Relaxed crystal structures

SnSe (Ama2), relaxed in r2SCAN+rVV10:
{"group": "Ama2", "cell": {"a": 4.203, "b": 11.796, "c": 4.349}, "sites": [["Sn", "4b", 0.25, 0.1252, 0], ["Se", "4b", 0.25, 0.354, 0.0606]]}

PbGe4Se5 (R3m), relaxed in r2SCAN+rVV10:
{"group": "R3m", "cell": {"a": 3.989, "c": 52.216}, "sites": [["Pb", "3a", 0, 0, 0], ["Se", "3a", 0, 0, 0.699], ["Ge", "3a", 0, 0, 0.403], ["Se", "3a", 0, 0, 0.0954], ["Ge", "3a", 0, 0, 0.8003], ["Se", "3a", 0, 0, 0.4926], ["Ge", "3a", 0, 0, 0.1976], ["Se", "3a", 0, 0, 0.8899], ["Ge", "3a", 0, 0, 0.5948], ["Se", "3a", 0, 0, 0.2871]]}

PbGe2Se3 (Ama2), relaxed in r2SCAN+rVV10:
{"group": "Ama2", "cell": {"a": 12.09, "b": 11.47, "c": 4.381}, "sites": [["Pb", "4b", 0.25, 0.1034, 0.03], ["Ge", "8c", 0.5852, 0.1402, -0.0166], ["Se", "4b", 0.25, 0.3521, 0.1032], ["Se", "8c", 0.5732, 0.3551, 0.0832]]}

PbGe2Se2S (Ama2), relaxed in r2SCAN+rVV10:
{"group": "Ama2", "cell": {"a": 11.753, "b": 11.433, "c": 4.434}, "sites": [["Pb", "4b", 0.25, 0.1007, 0.03], ["Ge", "8c", 0.5917, 0.1418, -0.0325], ["S", "4b", 0.25, 0.3402, 0.1158], ["Se", "8c", 0.572, 0.3562, 0.0805]]}

PbGe2Se3 (Cmc21), relaxed in r2SCAN+rVV10:
{"group": "Cmc2_1", "cell": {"a": 4, "b": 11.38, "c": 13.331}, "sites": [["Pb", "4a", 0, 0.1007, 0.271], ["Ge", "4a", 0, 0.1362, 0.6034], ["Ge", "4a", 0, 0.1463, 0.9354], ["Se", "4a", 0, 0.3504, 0.2304], ["Se", "4a", 0, 0.3535, 0.563], ["Se", "4a", 0, 0.3636, 0.9206]]}

PbSn2Se3 (Cmc21), relaxed in r2SCAN+rVV10:
{"group": "Cmc2_1", "cell": {"a": 4.221, "b": 11.801, "c": 13.3}, "sites": [["Pb", "4a", 0, 0.1204, 0.268], ["Sn", "4a", 0, 0.1238, 0.5993], ["Sn", "4a", 0, 0.1261, 0.9357], ["Se", "4a", 0, 0.3608, 0.2407], ["Se", "4a", 0, 0.3521, 0.5756], ["Se", "4a", 0, 0.3533, 0.916]]}

PbGe2Se3 (Cmc21), relaxed in optB88-vdW:
{"group": "Cmc2_1", "cell": {"a": 4.067, "b": 11.589, "c": 13.303}, "sites": [["Pb", "4a", 0, 0.1049, 0.2685], ["Ge", "4a", 0, 0.1374, 0.6037], ["Ge", "4a", 0, 0.1502, 0.9331], ["Se", "4a", 0, 0.3543, 0.2351], ["Se", "4a", 0, 0.3547, 0.5647], ["Se", "4a", 0, 0.3683, 0.9224]]}

PbGe2Se3 (Cc), relaxed in r2SCAN+rVV10:
{"group": "Cc", "cell": {"a": 12.117, "b": 11.421, "c": 6.002, "beta": 132.06}, "sites": [["Pb", "4a", 0.022, 0.8561, 0.062], ["Ge", "4a", 0.3661, 0.8909, 0.0605], ["Ge", "4a", 0.7038, 0.88, 0.1047], ["Se", "4a", -0.0177, 0.1063, -0.0078], ["Se", "4a", 0.3389, 0.1046, -0.0497], ["Se", "4a", 0.6557, 0.0983, 0.9593]]}

PbGe2Se2S (Cc), relaxed in r2SCAN+rVV10:
{"group": "Cc", "cell": {"a": 11.995, "b": 11.303, "c": 5.897, "beta": 131.98}, "sites": [["Pb", "4a", 0.022, 0.8595, 0.062], ["Ge", "4a", 0.3712, 0.8886, 0.0563], ["Ge", "4a", 0.7169, 0.878, 0.1122], ["S", "4a", 0.9808, 0.1019, 0.9829], ["Se", "4a", 0.3422, 0.1042, 0.9502], ["Se", "4a", 0.6619, 0.0998, 0.9616]]}
